Relaxed structures: I4/mmm WSi2(001) on R3m NiS(10-11)

8 cells of WSi2(001) on 3 of NiS(10-11), with [1-10] along [1-210]; the film is strained by +4.5% and −3.2% in the plane and +0.1% along its normal. The learned potential PET-MAD placed the film on the substrate, for up to three pairs of terminations. DFT then relaxed up to 6 Å on each side of the interface, with the rest of the substrate held and the rest of the film rigid, and the same atoms of each slab alone.

The interface (36 Ni, 36 S, 48 Si and 24 W atoms), relaxed in r2SCAN+rVV10:
144
Lattice="8.0582 4.9771 0 -8.6403 4.9771 0 0 0 35.84" pbc="T T F"
S 0.7 2.148 6.787
S -5.317 5.309 6.784
S 0.249 5.309 6.784
S 5.815 5.309 6.784
S -2.374 7.125 6.787
S 3.192 7.125 6.787
Ni -2.942 2.098 7.766
Ni 2.624 2.098 7.766
Ni -6.133 3.562 7.765
Ni -0.567 3.562 7.765
Ni 4.999 3.562 7.765
Ni -0.45 7.075 7.766
Ni -0.678 1.089 8.211
Ni -3.752 6.066 8.211
Ni 1.814 6.066 8.211
S -2.571 4.151 8.544
S 2.996 4.151 8.544
S -0.078 9.128 8.544
S 0.159 2.662 9.71
S -5.531 6.024 9.711
S 0.035 6.024 9.711
S 5.601 6.024 9.711
S -2.916 7.639 9.71
S 2.651 7.639 9.71
Ni -3.311 3.002 10.402
Ni 2.255 3.002 10.402
Ni -6.773 4.3 10.399
Ni -1.207 4.3 10.399
Ni 4.36 4.3 10.399
Ni -0.819 7.979 10.402
Ni -1.207 1.95 11.3
Ni -4.281 6.927 11.3
Ni 1.285 6.927 11.3
S -0.032 0.052 11.566
S -3.106 5.029 11.566
S 2.46 5.029 11.566
S -3.135 1.998 12.53
S -0.386 3.634 12.587
S -5.984 3.709 12.604
S -0.637 6.974 12.6
S 5.152 3.614 12.689
S 2.491 1.98 12.786
Ni 1.683 3.955 13.297
Ni -1.762 5.193 13.35
Ni 3.778 5.222 13.272
Ni -3.885 3.9 13.378
Ni -1.412 8.89 13.383
Ni -7.378 5.227 13.472
Ni -1.761 2.742 14.129
Ni 0.709 7.792 14.178
S 1.954 5.877 14.301
Ni 3.846 2.84 14.35
S -0.621 0.861 14.514
S -3.552 5.957 14.485
S -3.632 2.626 15.396
S -0.915 4.573 15.42
S -6.548 4.569 15.562
S -1.14 7.803 15.651
Ni 1.189 4.574 15.842
S 4.831 4.253 15.925
Ni -4.419 4.526 15.876
Ni 3.355 5.846 16.075
S 2.185 2.686 16.213
Ni -2.304 6.085 16.438
Ni 7.018 4.816 16.502
Ni -2.256 3.508 16.76
S 1.446 6.424 17.013
Ni 0.44 8.412 17.18
Ni 1.349 0.92 17.329
S -1.393 1.695 17.571
Ni 3.562 3.792 17.61
S -4.103 5.648 17.654
Si 3.024 1.958 18.665
Si -2.011 6.462 18.742
Si -1.148 9.413 18.744
Si 0.27 2.631 18.788
Si -2.918 3.355 18.889
Si -6.205 3.946 18.864
Si 4.269 5.358 18.893
Si 1.199 5.794 19.002
W -1.75 1.433 20.095
W -0.884 4.56 20.067
W -4.087 5.214 20.099
W -3.199 8.31 20.088
W 2.316 3.964 20.165
W -7.268 5.818 20.153
W 3.161 7.142 20.158
W -0.006 7.666 20.166
Si 0.295 2.736 21.394
Si -2.898 3.35 21.4
Si -6.098 3.975 21.422
Si 4.302 5.21 21.401
Si -2.045 6.456 21.361
Si -5.202 7.048 21.373
Si -1.232 9.522 21.386
Si 1.127 5.803 21.452
Si -1.746 1.468 22.712
Si 2.284 3.948 22.72
Si -0.899 4.581 22.694
Si -4.066 5.202 22.716
Si -7.239 5.822 22.724
Si 3.15 7.077 22.714
Si -0.036 7.689 22.717
Si -3.196 8.304 22.693
W 0.262 2.712 24.011
W -2.905 3.334 24.011
W -6.072 3.957 24.011
W 4.291 5.201 24.011
W 1.124 5.823 24.011
W -2.043 6.445 24.011
W -5.211 7.067 24.011
W -1.182 9.556 24.011
Si -1.753 1.466 25.303
Si 2.276 3.954 25.303
Si -0.892 4.576 25.303
Si -4.059 5.198 25.303
Si -7.226 5.821 25.303
Si 3.137 7.065 25.303
Si -0.03 7.687 25.303
Si -3.197 8.309 25.303
Si 0.26 2.708 26.605
Si -2.908 3.33 26.605
Si -6.075 3.952 26.605
Si 4.289 5.196 26.605
Si 1.121 5.818 26.605
Si -2.046 6.44 26.605
Si -5.213 7.062 26.605
Si -1.184 9.551 26.605
W -1.756 1.463 27.858
W 2.273 3.951 27.858
W -0.895 4.574 27.858
W -4.062 5.196 27.858
W -7.229 5.818 27.858
W 3.135 7.062 27.858
W -0.033 7.684 27.858
W -3.2 8.306 27.858
Si 0.263 2.709 29.131
Si -2.904 3.331 29.131
Si -6.071 3.953 29.131
Si 4.292 5.198 29.131
Si 1.125 5.82 29.131
Si -2.042 6.442 29.131
Si -5.21 7.064 29.131
Si -1.181 9.553 29.131

The strained slab of I4/mmm WSi2(001) alone (48 Si and 24 W atoms), relaxed in r2SCAN+rVV10:
72
Lattice="8.0582 4.9771 0 -8.6403 4.9771 0 0 0 24" pbc="T T F"
Si 0.236 2.685 6.895
Si -2.931 3.308 6.895
Si -6.098 3.93 6.895
Si 4.266 5.174 6.895
Si 1.098 5.796 6.895
Si -2.069 6.418 6.895
Si -5.237 7.04 6.895
Si -1.207 9.529 6.895
W -1.778 1.441 8.127
W 2.251 3.93 8.127
W -0.917 4.552 8.127
W -4.084 5.174 8.127
W -7.251 5.796 8.127
W 3.113 7.04 8.127
W -0.055 7.663 8.127
W -3.222 8.285 8.127
Si 0.236 2.686 9.401
Si -2.931 3.308 9.401
Si -6.099 3.93 9.401
Si 4.265 5.174 9.401
Si 1.098 5.796 9.401
Si -2.069 6.418 9.401
Si -5.237 7.041 9.401
Si -1.208 9.529 9.401
Si -1.779 1.442 10.691
Si 2.25 3.931 10.691
Si -0.917 4.553 10.691
Si -4.085 5.175 10.691
Si -7.252 5.797 10.691
Si 3.112 7.042 10.691
Si -0.056 7.664 10.691
Si -3.223 8.286 10.691
W 0.236 2.687 11.998
W -2.932 3.309 11.998
W -6.099 3.931 11.998
W 4.265 5.175 11.998
W 1.097 5.798 11.998
W -2.07 6.42 11.998
W -5.237 7.042 11.998
W -1.208 9.53 11.998
Si -1.78 1.44 13.29
Si 2.249 3.929 13.29
Si -0.918 4.551 13.29
Si -4.086 5.173 13.29
Si -7.253 5.795 13.29
Si 3.111 7.039 13.29
Si -0.057 7.662 13.29
Si -3.224 8.284 13.29
Si 0.233 2.682 14.592
Si -2.934 3.304 14.592
Si -6.102 3.926 14.592
Si 4.262 5.17 14.592
Si 1.095 5.793 14.592
Si -2.073 6.415 14.592
Si -5.24 7.037 14.592
Si -1.211 9.525 14.592
W -1.783 1.437 15.845
W 2.246 3.926 15.845
W -0.921 4.548 15.845
W -4.088 5.17 15.845
W -7.256 5.792 15.845
W 3.108 7.037 15.845
W -0.059 7.659 15.845
W -3.227 8.281 15.845
Si 0.237 2.683 17.118
Si -2.931 3.306 17.118
Si -6.098 3.928 17.118
Si 4.266 5.172 17.118
Si 1.098 5.794 17.118
Si -2.069 6.416 17.118
Si -5.236 7.038 17.118
Si -1.207 9.527 17.118
